Relaxed structures: P-3m1 Ge2Sb2Te5(0001) on C2/c LuNbO4(010)

5 cells of Ge2Sb2Te5(0001) on 3 of LuNbO4(010), with [1-100] along [102]; the film is strained by +1.8% and −2.2% in the plane and +0.5% along its normal. The learned potential PET-MAD placed the film on the substrate, for up to three pairs of terminations. DFT then relaxed up to 6 Å on each side of the interface, with the rest of the substrate held and the rest of the film rigid, and the same atoms of each slab alone.

The interface (20 Ge, 24 Lu, 24 Nb, 96 O, 20 Sb and 50 Te atoms), relaxed in r2SCAN+rVV10:
234
Lattice="5.365 5.1506 0 -9.6918 5.1506 0 0 0 69.12" pbc="T T F"
O -6.963 6.26 7.05
O -1.944 6.26 7.05
O 3.075 6.26 7.05
O -4.888 4.057 7.053
O 0.131 4.057 7.053
O -4.542 9.208 7.053
Lu -3.595 2.579 8.049
Lu 1.424 2.579 8.049
Lu -3.249 7.729 8.049
Nb -5.93 5.156 8.081
Nb -0.911 5.156 8.081
Nb 4.108 5.156 8.081
O -0.031 1.246 8.925
O -7.148 3.906 8.919
O -2.129 3.906 8.919
O 2.89 3.906 8.919
O -4.704 6.397 8.925
O 0.315 6.397 8.925
O -4.585 3.845 9.726
O 0.434 3.845 9.726
O -7.267 6.457 9.722
O -2.248 6.457 9.722
O 2.771 6.456 9.722
O -4.239 8.996 9.726
Nb -8.436 5.152 10.501
Nb -3.418 5.152 10.501
Nb 1.601 5.152 10.501
Lu -1.081 2.576 10.737
Lu -5.754 7.727 10.737
Lu -0.735 7.727 10.737
O 0.046 0.864 11.616
O -7.228 4.286 11.614
O -2.209 4.286 11.614
O 2.81 4.286 11.614
O -4.626 6.015 11.616
O 0.392 6.015 11.616
O -2.38 1.707 12.458
O -4.802 3.443 12.458
O 0.216 3.443 12.458
O -7.053 6.858 12.458
O -2.034 6.858 12.458
O -4.456 8.594 12.458
Lu -5.928 5.151 13.368
Lu -0.909 5.151 13.368
Lu 4.11 5.151 13.368
Nb -3.591 2.575 13.565
Nb 1.428 2.575 13.565
Nb -3.245 7.726 13.565
O 0.281 1.284 14.402
O -2.444 3.866 14.402
O 2.575 3.866 14.402
O -4.392 6.435 14.402
O 0.627 6.435 14.402
O -2.098 9.017 14.402
O -2.229 1.284 15.083
O -4.954 3.867 15.083
O 0.065 3.866 15.083
O -6.901 6.435 15.083
O -1.883 6.435 15.083
O -4.608 9.017 15.083
Nb -1.082 2.575 15.92
Nb -5.755 7.726 15.92
Nb -0.736 7.726 15.92
Lu -8.437 5.151 16.117
Lu -3.418 5.151 16.117
Lu 1.601 5.151 16.117
O 0.13 1.707 17.027
O -2.293 3.443 17.027
O 2.726 3.443 17.027
O -4.543 6.858 17.027
O 0.476 6.858 17.027
O -1.947 8.594 17.027
O -4.716 4.283 17.813
O 0.303 4.283 17.813
O -7.139 6.019 17.813
O -2.12 6.019 17.813
O 2.899 6.018 17.813
O -4.37 9.433 17.813
Lu -3.591 2.575 18.723
Lu 1.428 2.575 18.723
Lu -3.245 7.726 18.723
Nb -5.928 5.151 18.92
Nb -0.909 5.151 18.92
Nb 4.11 5.151 18.92
O -0.108 1.291 19.757
O -7.074 3.86 19.757
O -2.056 3.86 19.757
O 2.963 3.859 19.757
O -4.781 6.442 19.757
O 0.238 6.442 19.757
O -4.565 3.86 20.438
O 0.454 3.859 20.438
O -7.29 6.442 20.438
O -2.271 6.442 20.438
O 2.748 6.442 20.438
O -4.219 9.01 20.438
Nb -8.437 5.151 21.275
Nb -3.418 5.151 21.275
Nb 1.601 5.151 21.275
Lu -1.082 2.575 21.472
Lu -5.755 7.726 21.472
Lu -0.736 7.726 21.472
O 0.043 0.868 22.383
O -7.226 4.283 22.383
O -2.207 4.283 22.383
O 2.812 4.283 22.383
O -4.629 6.019 22.383
O 0.389 6.019 22.383
O -2.372 1.702 23.184
O -4.809 3.449 23.18
O 0.208 3.449 23.191
O -7.046 6.854 23.184
O -2.024 6.853 23.195
O -4.464 8.599 23.192
Lu -5.927 5.15 24.081
Lu -0.907 5.15 24.088
Lu 4.11 5.154 24.085
Nb -3.592 2.576 24.279
Nb 1.432 2.577 24.285
Nb -3.246 7.727 24.289
O 0.265 1.274 25.075
O -2.426 3.878 25.074
O 2.594 3.881 25.078
O -4.409 6.421 25.076
O 0.61 6.424 25.076
O -2.081 9.032 25.077
O -4.887 3.847 25.844
O -2.291 1.3 25.854
O 0.132 3.854 25.873
O -6.971 6.461 25.855
O -1.952 6.455 25.883
O -4.534 8.994 25.873
Nb -1.083 2.575 26.688
Lu -3.429 5.139 26.737
Lu -8.43 5.159 26.737
Lu 1.608 5.159 26.742
Nb -5.756 7.726 26.692
Nb -0.731 7.732 26.689
O -0.026 1.494 27.713
O -2.152 3.643 27.711
O 2.891 3.667 27.717
O -4.72 6.622 27.713
O 0.335 6.662 27.715
O -1.766 8.834 27.714
Te -4.734 3.909 30.365
Te -0.665 4.883 30.404
Te 3.357 5.917 30.377
Te -7.578 6.893 30.388
Te -3.499 8.004 30.423
Sb -2.438 3.169 32.05
Sb 1.643 4.218 32.12
Sb -9.317 5.229 32.123
Sb -5.253 6.268 32.069
Sb -1.164 7.294 32.124
Te -0.115 2.479 34.143
Te -7.011 4.528 34.108
Te -2.897 5.58 34.114
Te 1.168 6.577 34.107
Te -5.722 8.651 34.148
Ge -4.668 3.838 35.802
Ge -0.583 4.868 35.802
Ge 3.501 5.898 35.802
Ge -7.471 6.929 35.802
Ge -3.387 7.959 35.802
Te -2.365 3.147 37.526
Te 1.719 4.177 37.526
Te -9.253 5.207 37.526
Te -5.169 6.237 37.526
Te -1.085 7.267 37.526
Ge -0.072 2.464 39.257
Ge -6.96 4.525 39.257
Ge -2.876 5.555 39.257
Ge 1.209 6.585 39.257
Ge -5.679 8.645 39.257
Te -4.644 3.834 40.922
Te -0.56 4.864 40.922
Te 3.524 5.895 40.922
Te -7.448 6.925 40.922
Te -3.364 7.955 40.922
Sb -2.344 3.149 42.961
Sb 1.74 4.179 42.961
Sb -9.232 5.21 42.961
Sb -5.148 6.24 42.961
Sb -1.063 7.27 42.961
Te -0.02 2.458 44.664
Te -6.908 4.519 44.664
Te -2.824 5.549 44.664
Te 1.261 6.579 44.664
Te -5.627 8.639 44.664
Te -4.711 3.834 47.801
Te -0.627 4.864 47.801
Te 3.458 5.894 47.801
Te -7.514 6.924 47.801
Te -3.43 7.954 47.801
Sb -2.394 3.15 49.507
Sb 1.691 4.18 49.507
Sb -9.282 5.21 49.507
Sb -5.197 6.24 49.507
Sb -1.113 7.27 49.507
Te -0.088 2.46 51.548
Te -6.976 4.521 51.548
Te -2.892 5.551 51.548
Te 1.193 6.581 51.548
Te -5.695 8.641 51.548
Ge -4.668 3.838 53.213
Ge -0.583 4.868 53.213
Ge 3.501 5.898 53.213
Ge -7.471 6.929 53.213
Ge -3.387 7.959 53.213
Te -2.365 3.147 54.937
Te 1.719 4.177 54.937
Te -9.253 5.207 54.937
Te -5.169 6.237 54.937
Te -1.085 7.267 54.937
Ge -0.072 2.464 56.667
Ge -6.96 4.525 56.667
Ge -2.876 5.555 56.667
Ge 1.209 6.585 56.667
Ge -5.679 8.645 56.667
Te -4.615 3.834 58.329
Te -0.531 4.864 58.329
Te 3.554 5.894 58.329
Te -7.419 6.924 58.329
Te -3.335 7.955 58.329
Sb -2.286 3.153 60.348
Sb 1.799 4.183 60.348
Sb -9.174 5.213 60.348
Sb -5.09 6.243 60.348
Sb -1.005 7.274 60.348
Te 0.052 2.46 62.053
Te -6.836 4.52 62.053
Te -2.752 5.55 62.053
Te 1.332 6.58 62.053
Te -5.556 8.64 62.053

The strained slab of P-3m1 Ge2Sb2Te5(0001) alone (20 Ge, 20 Sb and 50 Te atoms), relaxed in r2SCAN+rVV10:
90
Lattice="5.365 5.1506 0 -9.6918 5.1506 0 0 0 44.8" pbc="T T F"
Te -4.768 3.859 6.579
Te -0.684 4.888 6.576
Te 3.4 5.916 6.577
Te -7.572 6.948 6.577
Te -3.487 7.979 6.577
Sb -2.434 3.171 8.286
Sb 1.65 4.201 8.286
Sb -9.322 5.233 8.286
Sb -5.238 6.264 8.286
Sb -1.153 7.292 8.286
Te -0.107 2.483 10.31
Te -6.995 4.544 10.309
Te -2.911 5.573 10.31
Te 1.173 6.604 10.309
Te -5.715 8.665 10.31
Ge -4.654 3.857 11.973
Ge -0.57 4.887 11.973
Ge 3.515 5.917 11.973
Ge -7.458 6.947 11.973
Ge -3.373 7.977 11.973
Te -2.352 3.165 13.697
Te 1.733 4.195 13.697
Te -9.24 5.226 13.697
Te -5.155 6.256 13.697
Te -1.071 7.286 13.697
Ge -0.058 2.483 15.427
Ge -6.946 4.543 15.427
Ge -2.862 5.573 15.427
Ge 1.222 6.603 15.427
Ge -5.666 8.664 15.427
Te -4.631 3.853 17.093
Te -0.546 4.883 17.093
Te 3.538 5.913 17.093
Te -7.434 6.943 17.093
Te -3.35 7.973 17.093
Sb -2.33 3.168 19.131
Sb 1.754 4.198 19.131
Sb -9.218 5.228 19.131
Sb -5.134 6.258 19.131
Sb -1.05 7.288 19.131
Te -0.006 2.477 20.835
Te -6.894 4.537 20.835
Te -2.81 5.567 20.835
Te 1.274 6.597 20.835
Te -5.614 8.658 20.835
Te -4.697 3.852 23.972
Te -0.613 4.883 23.972
Te 3.472 5.913 23.972
Te -7.501 6.943 23.972
Te -3.416 7.973 23.972
Sb -2.38 3.168 25.678
Sb 1.704 4.198 25.678
Sb -9.268 5.229 25.678
Sb -5.183 6.259 25.678
Sb -1.099 7.289 25.678
Te -0.074 2.479 27.719
Te -6.962 4.539 27.719
Te -2.878 5.569 27.719
Te 1.207 6.599 27.719
Te -5.681 8.659 27.719
Ge -4.654 3.857 29.384
Ge -0.57 4.887 29.384
Ge 3.515 5.917 29.384
Ge -7.458 6.947 29.384
Ge -3.373 7.977 29.384
Te -2.352 3.165 31.108
Te 1.733 4.195 31.108
Te -9.24 5.226 31.108
Te -5.155 6.256 31.108
Te -1.071 7.286 31.108
Ge -0.058 2.483 32.838
Ge -6.946 4.543 32.838
Ge -2.862 5.573 32.838
Ge 1.222 6.603 32.838
Ge -5.666 8.664 32.838
Te -4.601 3.853 34.5
Te -0.517 4.883 34.5
Te 3.567 5.913 34.5
Te -7.405 6.943 34.5
Te -3.321 7.973 34.5
Sb -2.272 3.172 36.519
Sb 1.812 4.202 36.519
Sb -9.16 5.232 36.519
Sb -5.076 6.262 36.519
Sb -0.991 7.292 36.519
Te 0.066 2.478 38.224
Te -6.822 4.539 38.224
Te -2.738 5.569 38.224
Te 1.346 6.599 38.224
Te -5.542 8.659 38.224
